Relaxed surfaces of AuPt5Ni25BGe30AsRh (Pm)

Miller indices refer to the conventional cell with roughly a = 10.8 Å, b = 7.0 Å, c = 11.9 Å, beta = 89.8°. A slab's termination, or an adsorbate's site, needn't be the most stable one. Unless it was free, the lattice is the bulk crystal's, which may come from another functional.

A (011) slab with OH added as an adsorbate (2 As, 2 Au, 2 B, 60 Ge, 1 H, 50 Ni, 1 O, 10 Pt and 2 Rh atoms), relaxed in r2SCAN with the first 64 atoms held:
130
Lattice="10.7662 0 0 0.0584 13.7444 0 0 0 25.4821" pbc="T T F"
Ge 6.216 5.62 5.939
Ge 1.771 2.044 6.016
Ge 6.994 2.037 6.028
Ge 1.025 5.631 5.957
Ge 1.748 9.028 6.041
Ge 7.018 9.039 5.992
Ge 6.327 12.425 6.088
Ge 0.986 12.463 6.079
Pt 7.962 4.184 6.896
Ni 0.085 7.649 6.923
Ni 5.359 7.617 6.89
Ni 2.693 11.05 6.855
Ni 0.018 0.698 6.978
Ni 5.347 0.7 7.006
Pt 0.037 3.509 7.025
Ni 2.658 4.162 6.96
Ni 8.012 11.048 6.981
Ni 2.636 6.968 7.11
Ni 7.921 6.979 7.088
Ni 0.098 10.406 7.122
Ni 7.911 0.019 7.2
Ni 2.578 0.06 7.206
Ni 5.365 3.484 7.155
Ni 5.446 10.392 7.167
Ge 9.058 8.981 7.663
Ge 9.76 5.677 7.797
Ge 3.713 8.999 7.847
Ge 9.007 1.997 7.866
Ge 3.675 2.087 7.898
Ge 4.323 5.527 7.856
Ge 4.354 12.399 7.889
Ge 9.742 12.399 7.869
Ge 1.156 7.13 8.923
Ge 6.33 7.226 8.898
Ge 1.752 10.787 8.895
Ge 1.019 0.275 9.015
Ge 6.374 0.263 9.022
Ge 6.875 3.641 9.031
Ge 1.672 3.757 9.013
Ge 6.986 10.625 8.994
Au 0.066 9.253 9.738
Ni 5.289 2.221 9.832
Rh 10.713 2.315 9.777
Ni 2.745 5.709 9.798
Pt 7.987 5.72 9.799
Ni 5.329 9.193 9.774
Ni 8.088 12.6 9.79
Ni 2.744 12.657 9.811
Ni 2.66 1.699 10.14
Ni 5.315 5.174 10.146
Ni 2.708 8.621 10.111
Ni 5.399 12.028 10.124
Ni 10.789 12.072 10.122
Ni 7.944 1.669 10.157
Pt 8.167 8.517 10.172
Pt 10.702 5.357 10.283
Ge 3.7 10.652 10.937
Ge 4.311 0.279 10.976
Ge 9.67 0.291 10.969
Ge 9.018 3.629 11.049
Ge 3.714 3.681 10.982
As 4.295 7.19 10.953
Ge 9.061 10.74 11.018
B 9.447 7.019 11.054
Ge 1.634 12.328 11.943
Ge 6.363 1.947 11.979
Ge 1.009 1.983 11.965
Ge 1.771 5.342 12.01
Ge 6.92 5.311 12.025
Ge 1.124 8.94 12.025
Ge 6.321 8.959 11.954
Ge 7.002 12.329 11.958
Ni 2.656 0.552 12.758
Ni 8.022 0.553 12.838
Ni 5.298 3.912 12.829
Ni 10.731 3.944 12.817
Pt 10.707 6.853 12.817
Ni 2.708 7.418 12.841
Pt 7.986 7.404 12.833
Ni 5.329 10.905 12.798
Ni 10.771 10.905 12.876
Ni 10.76 0.021 13.056
Ni 2.62 3.408 13.114
Ni 5.344 6.883 13.067
Ni 2.647 10.378 13.09
Ni 7.997 10.366 13.102
Ni 5.425 13.74 13.115
Ni 7.964 3.394 13.152
Ge 4.25 1.96 13.905
Ge 9.666 1.974 13.907
Ge 3.77 5.399 13.92
Ge 4.267 8.888 13.889
Ge 9.704 8.954 13.876
Ge 3.736 12.347 13.885
Ge 9.129 12.338 13.851
Ge 9.128 5.308 14.005
Ge 6.975 0.229 15.049
Ge 1.662 0.323 14.975
Ge 1.009 3.591 15.043
Ge 6.283 10.549 15.003
Ge 6.323 3.593 15.051
Ge 6.941 6.975 15.123
Ge 1.676 7.066 15.069
Ge 1.074 10.532 15.066
Ni 8.079 2.224 15.709
Ni 5.275 12.553 15.731
Ni 2.754 2.253 15.765
Ni 5.237 5.604 15.782
Ni 2.808 9.124 15.754
Ni 5.272 1.566 15.94
Ni 2.724 4.983 15.931
Rh 10.665 5.623 15.875
Ni 5.283 8.479 15.949
Pt 8.003 9.076 15.943
Ni 2.786 11.889 15.947
Ni 10.659 1.596 15.955
Ni 7.979 4.951 15.982
Pt 10.697 8.548 16.058
Pt 8.146 11.858 16.076
Au 0.068 12.614 16.089
Ge 3.59 0.189 16.829
Ge 9.702 3.554 16.825
Ge 3.639 7.025 16.828
Ge 4.374 3.594 16.887
As 4.402 10.508 16.886
Ge 8.851 0.337 17.045
Ge 8.939 6.96 17.021
B 9.358 10.32 17.02
O 9.776 10.312 18.305
H 9.704 11.151 18.771

A (011) slab (2 As, 2 Au, 2 B, 60 Ge, 50 Ni, 10 Pt and 2 Rh atoms), relaxed in r2SCAN with the first 64 atoms held:
128
Lattice="10.7662 0 0 0.0584 13.7444 0 0 0 25.4821" pbc="T T F"
Ge 6.216 5.62 5.939
Ge 1.771 2.044 6.016
Ge 6.994 2.037 6.028
Ge 1.025 5.631 5.957
Ge 1.748 9.028 6.041
Ge 7.018 9.039 5.992
Ge 6.327 12.425 6.088
Ge 0.986 12.463 6.079
Pt 7.962 4.184 6.896
Ni 0.085 7.649 6.923
Ni 5.359 7.617 6.89
Ni 2.693 11.05 6.855
Ni 0.018 0.698 6.978
Ni 5.347 0.7 7.006
Pt 0.037 3.509 7.025
Ni 2.658 4.162 6.96
Ni 8.012 11.048 6.981
Ni 2.636 6.968 7.11
Ni 7.921 6.979 7.088
Ni 0.098 10.406 7.122
Ni 7.911 0.019 7.2
Ni 2.578 0.06 7.206
Ni 5.365 3.484 7.155
Ni 5.446 10.392 7.167
Ge 9.058 8.981 7.663
Ge 9.76 5.677 7.797
Ge 3.713 8.999 7.847
Ge 9.007 1.997 7.866
Ge 3.675 2.087 7.898
Ge 4.323 5.527 7.856
Ge 4.354 12.399 7.889
Ge 9.742 12.399 7.869
Ge 1.156 7.13 8.923
Ge 6.33 7.226 8.898
Ge 1.752 10.787 8.895
Ge 1.019 0.275 9.015
Ge 6.374 0.263 9.022
Ge 6.875 3.641 9.031
Ge 1.672 3.757 9.013
Ge 6.986 10.625 8.994
Au 0.066 9.253 9.738
Ni 5.289 2.221 9.832
Rh 10.713 2.315 9.777
Ni 2.745 5.709 9.798
Pt 7.987 5.72 9.799
Ni 5.329 9.193 9.774
Ni 8.088 12.6 9.79
Ni 2.744 12.657 9.811
Ni 2.66 1.699 10.14
Ni 5.315 5.174 10.146
Ni 2.708 8.621 10.111
Ni 5.399 12.028 10.124
Ni 10.789 12.072 10.122
Ni 7.944 1.669 10.157
Pt 8.167 8.517 10.172
Pt 10.702 5.357 10.283
Ge 3.7 10.652 10.937
Ge 4.311 0.279 10.976
Ge 9.67 0.291 10.969
Ge 9.018 3.629 11.049
Ge 3.714 3.681 10.982
As 4.295 7.19 10.953
Ge 9.061 10.74 11.018
B 9.447 7.019 11.054
Ge 1.641 12.336 11.943
Ge 1.014 1.981 11.971
Ge 6.352 1.959 11.978
Ge 1.771 5.343 12.01
Ge 6.915 5.307 12.024
Ge 1.13 8.941 12.016
Ge 6.312 8.965 11.956
Ge 6.987 12.336 11.958
Ni 2.655 0.549 12.79
Ni 8.013 0.573 12.828
Ni 5.29 3.921 12.835
Ni 10.732 3.942 12.825
Pt 10.705 6.852 12.818
Ni 2.71 7.422 12.839
Pt 7.976 7.403 12.819
Ni 5.331 10.904 12.824
Ni 10.778 10.913 12.891
Ni 0.004 0.021 13.063
Ni 5.356 0.006 13.122
Ni 2.615 3.415 13.119
Ni 5.34 6.89 13.073
Ni 2.668 10.373 13.067
Ni 7.992 10.365 13.1
Ni 7.964 3.395 13.153
Ge 9.706 8.943 13.829
Ge 9.106 12.363 13.794
Ge 4.245 1.971 13.912
Ge 9.669 1.972 13.915
Ge 3.764 5.409 13.925
Ge 4.259 8.878 13.92
Ge 3.74 12.348 13.912
Ge 9.122 5.311 13.999
Ge 1.622 0.29 15.021
Ge 6.969 0.251 15.046
Ge 1.156 10.553 15.016
Ge 6.255 10.557 15.035
Ge 1 3.603 15.052
Ge 6.319 3.609 15.057
Ge 6.944 7.001 15.12
Ge 1.671 7.104 15.08
Ni 8.082 2.247 15.706
Ni 2.74 2.252 15.76
Ni 5.237 5.624 15.784
Ni 2.817 9.133 15.81
Ni 5.279 12.576 15.77
Ni 5.267 1.582 15.947
Ni 2.716 4.997 15.932
Rh 10.662 5.666 15.862
Pt 8.002 9.104 15.946
Ni 10.648 1.58 15.977
Ni 7.982 4.97 15.974
Ni 5.28 8.481 15.986
Ni 2.797 11.903 15.993
Pt 8.157 11.871 16.039
Pt 10.673 8.64 16.097
Au 0.066 12.531 16.218
B 9.62 10.435 16.414
Ge 3.585 0.215 16.842
Ge 9.706 3.578 16.827
Ge 3.633 7.025 16.847
Ge 4.36 3.604 16.885
As 4.421 10.521 16.94
Ge 8.924 6.959 17.046
Ge 8.835 0.367 17.056
